Relaxed structures from a DFT study of these cases:
- bulk monoclinic (P21/c) HfO2; clamped to the polar phase's lattice in its (001) plane, twofold axis a along the polar phase's long axis
- bulk bcc W; stress-free
- a shorted capacitor of monoclinic (P21/c) HfO2 (001) between W(110) electrodes; 8 cation planes thick, clamped to the polar phase's lattice, twofold axis a along the polar phase's long axis, bcc W strained to fit the film, abrupt single-domain model

They can include metastable forms, forms that only their symmetry keeps from distorting, and reference structures, such as a clean host or a free molecule. Many lattices were held, and may come from another functional. Learned potentials proposed many of the starting structures, and made any amorphous part.

A periodic stack of film and electrode (48 Hf, 96 O and 55 W atoms), relaxed in r2SCAN+rVV10 with its third lattice vector free:
199
Lattice="5.2214 0 0 0 15.0354 0 -2.1812 -5.5347 32.4925" pbc="T T T"
Hf 2.686 2.412 0.016
Hf 2.695 12.369 0.018
Hf 2.826 7.417 0.079
O 1.931 9.157 0.331
O 1.65 14.024 0.419
O 1.376 3.88 0.564
O 3.808 0.88 0.984
O 3.9 10.861 1.017
O 3.893 5.878 1.112
O 1.255 6.375 1.333
O 1.222 11.343 1.349
O 1.155 1.3 1.352
O 3.473 3.169 1.942
O 3.472 13.163 1.947
O 3.456 8.156 2.043
Hf 2.35 -0.183 2.281
Hf 2.347 4.832 2.315
Hf 2.395 9.867 2.321
Hf 4.958 2.028 2.705
Hf 4.976 7.007 2.715
Hf 4.975 12.033 2.682
O 0.805 8.745 2.923
O 0.834 13.718 2.994
O 0.86 3.677 3.08
O 3.856 0.461 3.653
O 3.839 5.453 3.707
O 3.871 10.488 3.681
O 1.336 0.962 3.924
O 1.329 5.981 3.924
O 1.35 10.992 3.924
O 4.336 2.723 4.645
O 4.389 7.718 4.649
O 4.354 12.749 4.623
Hf 0.197 -0.563 4.891
Hf 0.199 4.44 4.926
Hf 0.206 9.46 4.887
Hf 2.794 1.588 5.319
Hf 2.812 6.6 5.322
Hf 2.809 11.626 5.317
O 1.781 8.343 5.541
O 1.746 3.31 5.608
O 1.756 13.348 5.571
O 3.932 0.049 6.29
O 3.934 5.056 6.322
O 3.947 10.073 6.289
O 1.221 0.57 6.516
O 1.231 5.588 6.52
O 1.231 10.593 6.505
O 3.397 2.295 7.27
O 3.405 7.317 7.255
O 3.401 12.326 7.255
Hf 2.362 -0.969 7.496
Hf 2.363 4.035 7.513
Hf 2.368 9.054 7.486
Hf -0.247 1.188 7.921
Hf -0.246 6.198 7.927
Hf -0.24 11.213 7.91
O 0.787 12.954 8.15
O 0.782 2.928 8.169
O 0.793 7.936 8.15
O 3.841 -0.358 8.901
O 3.84 4.654 8.918
O 3.842 9.666 8.893
O 1.332 0.17 9.112
O 1.331 5.182 9.119
O 1.333 10.194 9.094
O 4.392 11.919 9.844
O 4.386 1.894 9.863
O 4.381 6.911 9.862
Hf 0.199 -1.376 10.093
Hf 0.192 3.635 10.103
Hf 0.198 8.65 10.086
Hf 2.811 0.782 10.517
Hf 2.805 5.794 10.526
Hf 2.81 10.813 10.5
O 1.776 12.552 10.743
O 1.771 2.521 10.758
O 1.768 7.531 10.758
O 3.952 -0.758 11.497
O 3.942 4.256 11.508
O 3.942 9.259 11.493
O 1.241 -0.237 11.723
O 1.226 4.775 11.724
O 1.238 9.792 11.691
O 3.416 1.5 12.442
O 3.425 11.537 12.406
O 3.391 6.505 12.471
Hf 2.378 -1.776 12.695
Hf 2.362 3.222 12.696
Hf 2.36 8.248 12.692
Hf -0.247 0.376 13.122
Hf -0.256 5.388 13.126
Hf -0.248 10.408 13.087
O 0.817 2.1 13.39
O 0.783 7.131 13.365
O 0.835 12.126 13.368
O 3.835 -1.15 14.091
O 3.821 3.858 14.087
O 3.843 8.867 14.089
O 1.3 4.361 14.332
O 1.333 9.395 14.306
O 1.315 -0.648 14.361
O -0.908 11.17 14.934
O -0.885 1.131 15.018
O -0.855 6.104 15.09
Hf 0.213 -2.214 15.309
Hf 0.195 2.816 15.331
Hf 0.194 7.842 15.299
Hf 2.821 -0.004 15.734
Hf 2.773 4.983 15.691
Hf 2.825 10.017 15.698
O 1.716 6.696 15.97
O 1.698 1.686 16.065
O 1.701 11.681 16.07
O 4.017 -1.488 16.664
O 3.945 3.509 16.661
O 3.914 8.473 16.682
O 1.276 8.975 16.901
O 1.363 -1.066 17.033
O 1.266 3.989 16.996
O 3.793 10.964 17.451
O 3.52 0.827 17.592
O 3.23 5.69 17.686
Hf 2.341 7.434 17.936
Hf 2.483 -2.602 17.997
Hf 2.477 2.481 17.994
Hf -0.127 -0.284 18.213
Hf -0.204 4.883 18.151
Hf -0.212 9.636 18.214
O 0.389 6.819 18.44
O 0.831 1.443 18.639
O 1.323 10.91 18.654
O 3.784 -1.507 19.235
O -1.219 3.395 19.239
O 3.4 8.71 19.237
W 0.845 1.21 20.69
W -0.086 6.645 20.704
W 1.585 10.986 20.678
W 0.313 4.019 20.841
W -1.221 -2.851 20.88
W 1.201 -1.443 20.916
W 3.602 -0.083 20.917
W 3.19 2.545 20.942
W 2.696 5.421 20.88
W 2.224 8.043 20.899
W -0.759 9.524 20.962
W 2.651 -2.169 23.044
W 1.72 3.279 23.032
W -1.128 4.691 23.012
W 1.246 6.028 22.989
W 3.631 7.399 23.022
W 0.756 8.786 23.007
W 3.103 10.165 23.047
W 0.268 -3.521 23.052
W -0.196 -0.767 23.051
W 2.184 0.582 23.08
W -0.644 1.935 23.057
W 1.71 -4.211 25.238
W 2.657 5.352 25.248
W -0.186 6.719 25.239
W 2.186 8.087 25.222
W -0.66 9.455 25.246
W -1.134 -2.839 25.259
W 1.244 -1.469 25.274
W -1.608 -0.104 25.267
W 0.767 1.268 25.289
W 3.139 2.636 25.269
W 0.294 4.002 25.26
W 0.772 8.771 27.428
W 0.304 -3.513 27.469
W 2.684 -2.161 27.463
W -0.152 -0.811 27.466
W 2.192 0.569 27.501
W -0.682 1.956 27.485
W 1.701 3.324 27.517
W -1.143 4.662 27.499
W 1.234 6.073 27.477
W -1.625 7.417 27.452
W 3.153 10.119 27.459
W -1.515 -0.168 29.548
W 1.759 -4.249 29.597
W -1.045 -2.837 29.631
W 0.721 1.315 29.608
W 0.252 3.925 29.638
W -0.234 6.804 29.563
W -0.64 9.426 29.586
W 2.642 5.326 29.67
W 1.373 -1.639 29.832
W 3.037 2.697 29.802
W 2.117 8.131 29.816
O -0.829 -4.184 31.271
O -0.422 0.612 31.273
O -1.005 5.909 31.257
O 1.654 -1.59 31.855
O 2.152 7.877 31.865
O 2.588 2.508 32.059
Hf -2.107 -5.435 32.295
Hf -2.022 -0.328 32.297
Hf -2.034 4.436 32.354

A periodic stack of film and electrode (48 Hf, 96 O and 55 W atoms), relaxed in r2SCAN+rVV10 with its third lattice vector free:
199
Lattice="5.2214 0 0 0 15.0354 0 -1.2669 4.0592 31.7143" pbc="T T T"
Hf 5.048 4.988 0.053
O 0.746 1.605 0.544
O 3.333 5.958 0.636
O 3.331 10.98 0.645
O 0.736 11.594 0.726
O 3.398 0.96 0.755
O 0.794 6.577 0.775
O 1.397 3.946 1.089
O 3.959 8.545 1.122
O 1.357 9.037 1.14
O 3.992 3.579 1.186
O 3.952 13.551 1.159
O 1.344 14.062 1.159
Hf 0.153 2.562 2.429
Hf 2.738 4.962 2.448
Hf 2.753 9.98 2.434
Hf 0.15 7.644 2.464
Hf 0.15 12.629 2.463
Hf 2.769 14.93 2.483
O 1.908 1.621 3.111
O 4.498 5.925 3.117
O 4.511 10.933 3.143
O 4.524 0.894 3.164
O 1.893 6.644 3.179
O 1.908 11.667 3.163
O 1.182 3.965 3.647
O 3.8 3.576 3.679
O 3.807 8.595 3.681
O 1.206 9.009 3.689
O 3.827 13.582 3.717
O 1.213 14.005 3.711
Hf 2.42 2.607 4.956
Hf -0.198 4.942 4.951
Hf 2.415 7.633 4.977
Hf -0.198 9.959 4.973
Hf 2.413 12.634 4.996
Hf -0.191 14.957 4.996
O 3.266 0.896 5.639
O 0.661 1.643 5.629
O 3.274 5.914 5.63
O 0.653 6.657 5.633
O 3.269 10.924 5.65
O 0.654 11.671 5.653
O 3.969 3.566 6.202
O 1.359 3.988 6.189
O 3.966 8.583 6.215
O 1.352 9.005 6.217
O 3.962 13.589 6.239
O 1.353 14.013 6.239
Hf 0.151 2.612 7.476
Hf 2.762 4.939 7.471
Hf 0.148 7.626 7.482
Hf 2.759 9.955 7.492
Hf 0.153 12.641 7.508
Hf 2.766 14.963 7.504
O 1.915 1.652 8.135
O 4.52 5.905 8.135
O 1.914 6.662 8.13
O 4.529 15.927 8.145
O 4.523 10.92 8.15
O 1.914 11.676 8.157
O 3.822 3.563 8.724
O 1.213 3.99 8.718
O 3.824 8.579 8.733
O 1.21 9.002 8.732
O 3.829 13.589 8.758
O 1.22 14.017 8.762
Hf 2.412 2.609 9.993
Hf -0.201 4.933 9.986
Hf 2.413 7.625 9.988
Hf -0.196 9.957 10.002
Hf 2.413 12.645 10.024
Hf -0.2 14.959 10.021
O 0.639 1.66 10.63
O 3.255 5.897 10.637
O 0.641 6.666 10.627
O 3.253 10.909 10.645
O 3.249 15.913 10.645
O 0.644 11.685 10.659
O 3.957 3.557 11.242
O 1.342 3.99 11.24
O 3.953 8.575 11.247
O 1.349 9.002 11.243
O 3.955 13.579 11.279
O 1.343 14.019 11.294
Hf 0.151 2.6 12.504
Hf 2.762 4.925 12.493
Hf 0.147 7.62 12.484
Hf 2.762 9.955 12.507
Hf 0.164 12.639 12.538
Hf 2.778 14.967 12.538
O 1.95 1.692 13.093
O 4.529 5.888 13.123
O 1.914 6.664 13.114
O 4.559 10.874 13.112
O 1.949 11.705 13.139
O 4.572 15.874 13.109
O 1.226 8.994 13.75
O 3.828 3.545 13.759
O 1.217 4.004 13.764
O 3.835 8.551 13.773
O 3.861 13.561 13.805
O 1.252 14.032 13.841
Hf 2.372 2.645 15
Hf -0.23 4.941 15
Hf 2.391 7.567 14.983
Hf -0.206 9.913 14.981
Hf 2.413 12.651 15.046
Hf -0.202 14.963 15.047
O 3.202 15.899 15.49
O 0.604 16.736 15.497
O 3.191 5.83 15.578
O 0.596 6.661 15.622
O 3.261 10.882 15.556
O 0.63 11.689 15.556
O 3.913 3.523 16.302
O 1.247 4.047 16.326
O 3.887 8.594 16.333
O 1.323 8.897 16.267
O 3.895 13.642 16.335
O 1.293 13.954 16.47
Hf 2.751 15.114 17.446
Hf 0.15 2.624 17.487
Hf 2.791 4.779 17.548
Hf 0.093 7.665 17.512
Hf 2.677 9.933 17.476
Hf 0.014 12.505 17.47
O -0.508 15.769 17.797
O 2.086 17 17.767
O 0.782 10.677 17.919
O 4.114 6.175 17.995
O 3.338 11.78 17.96
O 1.484 6.277 18.355
W 0.734 10.336 19.931
W -0.35 15.736 19.879
W 2.114 17.235 19.872
W 3.193 11.756 19.978
W -0.8 3.532 20.067
W 1.525 4.89 20.063
W 4.049 6.278 20.056
W 1.33 7.642 20.055
W 3.644 8.996 20.093
W 0.269 13.107 20.241
W 2.582 14.435 20.199
W 3.057 4.208 22.227
W 2.152 9.693 22.247
W 3.55 16.521 22.221
W 0.693 17.853 22.196
W 0.237 5.594 22.252
W 2.613 6.947 22.262
W -0.212 8.321 22.262
W -0.7 11.031 22.283
W 1.67 12.368 22.305
W 4.029 13.779 22.292
W 1.182 15.19 22.259
W -0.71 3.539 24.431
W 2.134 17.213 24.434
W 1.648 4.892 24.456
W 4.036 6.259 24.482
W 1.205 7.628 24.473
W 3.576 8.992 24.477
W 0.72 10.355 24.499
W 3.1 11.725 24.501
W 0.247 13.096 24.489
W 2.605 14.466 24.477
W -0.247 15.836 24.45
W 3.569 16.523 26.638
W 0.711 17.874 26.645
W 3.071 4.214 26.678
W 0.234 5.59 26.694
W 2.603 6.914 26.718
W -0.246 8.292 26.691
W 2.131 9.661 26.703
W -0.701 11.069 26.733
W 1.661 12.419 26.732
W 4.025 13.788 26.738
W 1.173 15.144 26.667
W 3.622 9.002 28.839
W 0.81 10.312 28.786
W 2.573 14.56 28.827
W 2.103 17.109 28.762
W -0.658 18.604 28.75
W 1.676 4.814 28.947
W 1.154 7.491 28.927
W 0.222 13.217 28.931
W -0.32 15.834 28.94
W 3.952 6.099 28.96
W 3.082 11.625 28.999
O 0.054 8.929 30.193
O 2.837 7.713 30.331
O 2.04 13.175 30.313
O -0.607 17.421 30.463
O 1.963 18.289 30.48
O -0.707 12.358 30.552
Hf 1.126 11.678 31.638
Hf 3.724 18.992 31.617
Hf 1.249 6.59 31.707
Hf 3.747 14.043 31.662
Hf 1.099 16.703 31.656
